Relaxed structures from a DFT study of vanadium (V, which isn't a vacancy) on Si's site in SiGe (F-43m)

They can include metastable forms and reference structures, such as a clean host or a free molecule. Learned potentials proposed many of the starting structures, and made any amorphous part.

A periodic cell (Ge128Si127V, charge -1, net moment 2 μB), relaxed in r2SCAN:
256
Lattice="-11.0935 11.0935 11.0935 11.0935 -11.0935 11.0935 11.0935 11.0935 -11.0935" pbc="T T T"
Ge 8.32 8.318 -8.32
Si 6.935 9.706 -6.935
Si 6.931 15.252 -6.932
Ge 8.328 11.094 -5.555
Ge 13.862 5.563 -5.531
Ge 5.547 8.319 -5.547
Ge 11.092 8.319 -5.547
Ge 5.546 13.867 -5.545
Si 15.255 4.162 -4.161
Si 6.935 6.931 -4.162
Si 4.162 9.705 -4.159
Si 9.708 9.706 -4.162
Si 6.945 12.479 -4.172
Si 4.155 15.249 -4.154
Si 12.481 6.945 -4.148
Ge 2.772 2.774 -2.773
Ge 8.32 2.774 -2.775
Ge 5.547 5.546 -2.774
Ge 11.093 5.546 -2.775
Ge 8.32 8.319 -2.774
Ge 5.562 11.098 -2.789
Ge 2.771 13.865 -2.763
Ge 5.544 16.638 -2.771
Si 4.154 1.387 -1.381
Si 15.253 1.388 -1.389
Si 1.387 4.163 -1.386
Si 6.935 4.159 -1.387
Si 12.48 4.16 -1.389
Si 4.162 6.934 -1.388
Si 9.708 6.932 -1.387
Si 1.405 9.696 -1.398
Si 6.932 9.705 -1.389
Si 4.171 12.462 -1.398
Si 9.704 12.479 -1.386
Si 6.927 15.249 -1.382
Si 4.155 18.022 -1.382
Si 1.385 20.798 -1.386
Ge 2.77 -0.002 0.003
Ge 8.32 0.001 0
Ge 13.864 0.002 -0.002
Ge 19.413 -0.001 0.001
Ge 0.002 2.775 0.003
Ge 5.546 2.774 0.001
Ge 11.095 2.771 -0.002
Ge 16.639 2.773 -0.001
Ge 8.328 5.539 0.001
Ge 13.866 5.546 -0.001
Ge 2.773 5.551 0.001
Ge 0.001 8.33 0.002
Ge 5.562 8.304 0.005
Ge 11.092 8.321 0.001
Ge 2.806 11.061 -0.032
Ge 8.315 11.094 0.001
Ge 5.536 13.865 0.002
Ge 2.771 16.63 0.002
Ge 0 19.41 0.001
Si 4.159 -1.389 1.388
Si 9.711 -1.382 1.387
Si 15.248 -1.382 1.387
Si 1.386 1.387 1.387
Si 6.933 1.387 1.387
Si 12.48 1.387 1.387
Si 18.026 1.387 1.387
Si -1.387 4.163 1.388
Si 4.159 4.163 1.386
Si 9.712 4.155 1.387
Si 15.248 4.155 1.387
Si 1.386 6.94 1.387
Si 6.945 6.922 1.386
Si 12.48 6.933 1.387
Si -1.399 9.695 1.406
Si 4.171 9.696 1.368
Si 9.704 9.707 1.386
V 1.386 12.48 1.387
Si 6.926 12.48 1.387
Si 4.171 15.265 1.406
Si 1.386 18.02 1.387
Si -1.387 20.798 1.386
Ge 8.328 -2.765 2.773
Ge 13.866 -2.773 2.774
Ge 0.002 -0.002 2.771
Ge 5.546 -0.001 2.773
Ge 11.095 0.002 2.775
Ge 16.639 0.001 2.774
Ge -2.773 2.774 2.773
Ge 2.771 2.775 2.771
Ge 8.32 2.773 2.775
Ge 13.864 2.771 2.775
Ge 5.546 5.548 2.774
Ge 11.094 5.546 2.775
Ge 16.632 5.539 2.773
Ge 0 5.551 2.773
Ge 2.771 8.33 2.772
Ge 8.318 8.32 2.774
Ge -0.034 11.06 2.807
Ge 5.536 11.095 2.772
Ge -2.764 13.865 2.772
Ge 2.806 13.9 2.807
Ge 8.315 13.867 2.773
Ge 0.001 16.63 2.772
Ge 2.772 19.41 2.773
Si 4.161 -4.161 4.162
Si 9.708 -4.158 4.161
Si 1.387 -1.389 4.16
Si 6.935 -1.385 4.161
Si 12.48 -1.386 4.163
Si -1.382 1.387 4.155
Si 4.154 1.387 4.155
Si 9.707 1.387 4.163
Si 15.253 1.386 4.163
Si 1.385 4.163 4.16
Si 6.931 4.161 4.159
Si 12.479 4.16 4.163
Si -1.389 6.934 4.163
Si 4.155 6.939 4.156
Si 9.705 6.935 4.159
Si 15.252 6.932 4.161
Si -4.16 9.705 4.163
Si 1.367 9.695 4.172
Si 6.928 9.712 4.156
Si -1.399 12.461 4.172
Si 4.171 12.499 4.172
Si -4.155 15.249 4.155
Si 1.405 15.265 4.172
Si -1.382 18.022 4.155
Ge 8.32 -5.546 5.548
Ge 5.547 -2.772 5.548
Ge 11.093 -2.773 5.549
Ge 2.772 -0.001 5.547
Ge 8.32 0 5.549
Ge 0 2.774 5.547
Ge 5.538 2.773 5.539
Ge -2.775 5.546 5.548
Ge 2.773 5.548 5.547
Ge 8.319 5.547 5.546
Ge 13.867 5.546 5.549
Ge -5.548 8.319 5.548
Ge 5.544 8.323 5.545
Ge 11.093 8.328 5.539
Ge 2.771 11.095 5.537
Ge 8.318 11.093 5.547
Ge -5.546 13.867 5.547
Ge 0.001 13.865 5.537
Ge -2.771 16.638 5.544
Ge 13.866 0 5.551
Ge 11.093 2.773 5.551
Ge 0.004 8.304 5.563
Ge -2.79 11.098 5.563
Ge 5.562 13.862 5.563
Si 9.708 -6.933 6.936
Si 6.935 -4.158 6.936
Si 12.481 -4.172 6.922
Si 4.16 -1.385 6.936
Si 9.711 -1.382 6.939
Si 1.386 1.387 6.934
Si 6.921 1.388 6.922
Si 12.48 1.387 6.94
Si -1.388 4.159 6.936
Si 4.158 4.161 6.932
Si 9.704 4.162 6.934
Si -4.163 6.931 6.936
Si 1.385 6.922 6.946
Si 6.93 6.936 6.931
Si 12.478 6.945 6.922
Si -6.935 9.706 6.936
Si -1.389 9.705 6.933
Si 4.155 9.712 6.928
Si 9.705 9.708 6.932
Si -4.172 12.479 6.946
Si 1.386 12.48 6.927
Si 6.945 12.482 6.945
Si -1.382 15.249 6.928
Si -6.933 15.252 6.932
Ge 8.328 -8.32 8.328
Ge 5.547 -5.546 8.321
Ge 11.093 -5.545 8.321
Ge 2.772 -2.765 8.328
Ge 8.322 -2.771 8.323
Ge 13.862 -2.789 8.305
Ge -0.001 0.001 8.321
Ge 5.548 0 8.321
Ge 11.095 0.002 8.331
Ge -2.776 2.774 8.321
Ge 2.774 2.773 8.321
Ge 8.304 2.769 8.305
Ge 0 5.539 8.329
Ge 5.545 5.547 8.32
Ge 11.097 5.562 8.305
Ge -8.32 8.318 8.321
Ge -2.775 8.319 8.321
Ge 2.773 8.32 8.319
Ge 8.319 8.321 8.32
Ge -5.555 11.094 8.328
Ge 0 11.094 8.316
Ge 5.546 11.093 8.319
Ge 2.772 13.867 8.316
Si 9.711 -9.707 9.712
Si 6.935 -6.932 9.708
Si 4.16 -4.158 9.708
Si 9.711 -4.155 9.712
Si 1.386 -1.382 9.712
Si 6.938 -1.382 9.712
Si 4.162 1.387 9.708
Si 9.695 1.405 9.696
Si 1.386 4.155 9.712
Si 6.934 4.162 9.705
Si 12.461 4.171 9.696
Si -1.388 6.932 9.709
Si 4.158 6.935 9.706
Si 9.704 6.933 9.705
Si -4.162 9.706 9.709
Si 1.385 9.707 9.705
Si 6.931 9.708 9.706
Si -1.387 12.479 9.705
Ge 8.32 -5.545 11.093
Ge 5.548 -2.773 11.093
Ge 2.774 0.002 11.096
Ge 8.33 0.002 11.096
Ge -0.002 2.771 11.096
Ge 5.55 2.773 11.094
Ge 11.06 2.806 11.061
Ge -2.776 5.546 11.093
Ge 2.774 5.546 11.094
Ge 8.304 5.562 11.098
Ge -5.548 8.318 11.093
Ge 0 8.321 11.093
Ge 5.538 8.328 11.094
Si 6.921 -4.172 12.482
Si 4.162 -1.386 12.481
Si 1.386 1.387 12.48
Si 6.939 1.387 12.481
Si -1.39 4.16 12.481
Si 4.162 4.16 12.48
Si 9.695 4.171 12.462
Si -4.149 6.945 12.482
Si 1.386 6.933 12.481
Si 6.921 6.945 12.479
Ge 2.774 -2.773 13.867
Ge 8.304 -2.789 13.863
Ge -0.002 0.002 13.865
Ge 5.55 0 13.867
Ge 2.774 2.771 13.865
Ge -0.001 5.546 13.867
Ge 5.548 5.546 13.867
Ge -5.532 5.563 13.863
Si 1.386 -1.382 15.249
Si 1.386 4.155 15.249
Si -1.39 1.388 15.253
Si 4.162 1.386 15.253
Si -4.161 4.162 15.256
Si 4.16 6.932 15.252
Ge 2.774 0.001 16.64
Ge -0.001 2.773 16.64
Ge 2.772 5.539 16.633
Si 1.386 1.387 18.027
Ge 0 -0.001 19.414
